Relaxed structures: Im-3m K(110) on Cmcm ZrSi2(021)

6 cells of K(110) on 4 of ZrSi2(021), with [1-10] along [100]; the film is strained by +3.9% and −1.8% in the plane and −1.5% along its normal. The learned potential PET-MAD placed the film on the substrate, for up to three pairs of terminations. DFT then relaxed up to 6 Å on each side of the interface, with the rest of the substrate held and the rest of the film rigid, and the same atoms of each slab alone.

The interface (K24Si64Zr32), relaxed in r2SCAN+rVV10:
120
Lattice="-7.3641 0 0 0 -16.5247 0 0 0 40.32" pbc="T T F"
Si -5.52 -11.599 7.35
Si -1.838 -11.599 7.35
Si -7.361 -3.337 7.35
Si -3.679 -3.337 7.35
Si -5.52 -15.445 7.823
Si -1.838 -15.445 7.823
Si -7.361 -7.183 7.823
Si -3.679 -7.183 7.823
Zr -7.362 -9.827 8.425
Zr -3.68 -9.827 8.425
Zr -5.521 -1.564 8.425
Zr -1.839 -1.564 8.425
Zr -3.683 -13.387 8.584
Zr -0.001 -13.387 8.584
Zr -5.524 -5.125 8.584
Zr -1.842 -5.125 8.584
Si -7.361 -16.136 9.29
Si -3.679 -16.136 9.29
Si -5.52 -7.873 9.29
Si -1.838 -7.873 9.29
Si -5.522 -11.403 9.673
Si -1.84 -11.403 9.673
Si -7.363 -3.14 9.673
Si -3.681 -3.14 9.673
Si -5.524 -13.609 10.6
Si -1.842 -13.609 10.6
Si -3.683 -5.346 10.6
Si -0.001 -5.346 10.6
Si -3.682 -8.757 11.025
Si 0 -8.757 11.025
Si -5.523 -0.494 11.025
Si -1.841 -0.494 11.025
Zr -3.682 -11.471 11.687
Zr 0 -11.471 11.687
Zr -5.523 -3.209 11.687
Zr -1.841 -3.209 11.687
Zr -3.683 -15.088 11.952
Zr -0.001 -15.088 11.952
Zr -5.524 -6.826 11.952
Zr -1.842 -6.826 11.952
Si -5.523 -9.552 12.622
Si -1.841 -9.552 12.622
Si -3.682 -1.289 12.622
Si 0 -1.289 12.622
Si -5.523 -12.991 12.965
Si -1.841 -12.991 12.965
Si -3.682 -4.729 12.965
Si 0 -4.729 12.965
Si -5.523 -15.185 13.923
Si -1.841 -15.185 13.923
Si -3.682 -6.922 13.923
Si 0 -6.922 13.923
Si -3.682 -10.362 14.265
Si 0 -10.362 14.265
Si -5.523 -2.1 14.265
Si -1.841 -2.1 14.265
Zr -3.685 -13.095 14.941
Zr 0 -13.093 14.939
Zr -5.524 -4.831 14.939
Zr -1.838 -4.833 14.941
Zr -5.523 -8.428 15.221
Zr -1.841 -8.43 15.225
Zr -3.683 -0.168 15.224
Zr -0.001 -0.166 15.221
Si -5.524 -11.166 15.887
Si -1.845 -11.171 15.873
Si -3.679 -2.909 15.872
Si 0 -2.904 15.886
Si -5.529 -14.576 16.27
Si -1.84 -14.567 16.268
Si -7.357 -6.314 16.271
Si -3.686 -6.304 16.269
Si -7.36 -8.484 17.235
Si -3.686 -8.472 17.228
Si -5.528 -0.222 17.235
Si -1.839 -0.209 17.228
Si -3.696 -12.039 17.628
Si -0.004 -12.034 17.618
Si -5.521 -3.771 17.617
Si -1.83 -3.775 17.625
Zr -3.685 -14.789 18.228
Zr -1.839 -6.526 18.227
Zr -0.004 -14.784 18.253
Zr -5.52 -6.52 18.26
Zr -1.855 -10.055 18.386
Zr -5.513 -10.042 18.429
Zr -3.67 -1.792 18.387
Zr -0.012 -1.78 18.428
Si -5.562 -12.707 19.141
Si -1.84 -12.722 19.127
Si -3.687 -4.455 19.125
Si -7.331 -4.443 19.137
Si -1.894 -16.523 19.546
Si -3.629 -8.258 19.546
Si -5.486 -16.512 19.561
Si -0.041 -8.248 19.561
K -0.19 -11.079 21.61
K -5.374 -2.82 21.619
K -3.774 -13.817 21.719
K -1.771 -5.522 21.711
K -0.104 -15.393 21.979
K -5.422 -7.278 22.042
K -1.317 -2.377 25.401
K -4.915 -10.728 25.579
K -1.311 -7.964 25.624
K -4.905 -16.185 25.737
K -1.223 -13.387 25.879
K -5.001 -5.1 25.889
K -1.29 -16.171 29.357
K -4.972 -13.417 29.357
K -1.29 -10.663 29.357
K -4.972 -7.909 29.357
K -1.29 -5.155 29.357
K -4.972 -2.401 29.357
K -4.97 -16.172 33.047
K -1.288 -13.418 33.047
K -4.97 -10.664 33.047
K -1.288 -7.91 33.047
K -4.97 -5.156 33.047
K -1.288 -2.402 33.047

The strained slab of Im-3m K(110) alone (K24), relaxed in r2SCAN+rVV10:
24
Lattice="-7.3641 0 0 0 -16.5247 0 0 0 25.6" pbc="T T F"
K -0.97 -16.19 7.288
K -4.648 -13.411 7.293
K -0.971 -10.632 7.283
K -4.656 -7.894 7.28
K -0.976 -5.166 7.301
K -4.647 -2.424 7.302
K -1.318 -13.407 10.945
K -5.01 -16.165 10.955
K -4.998 -10.651 10.951
K -1.322 -7.909 10.952
K -5 -5.151 10.962
K -1.331 -2.398 10.957
K -1.304 -16.167 14.63
K -4.986 -13.413 14.63
K -1.304 -10.659 14.63
K -4.986 -7.905 14.63
K -1.304 -5.151 14.63
K -4.986 -2.397 14.63
K -4.985 -16.169 18.32
K -1.303 -13.414 18.32
K -4.985 -10.66 18.32
K -1.303 -7.906 18.32
K -4.985 -5.152 18.32
K -1.303 -2.398 18.32
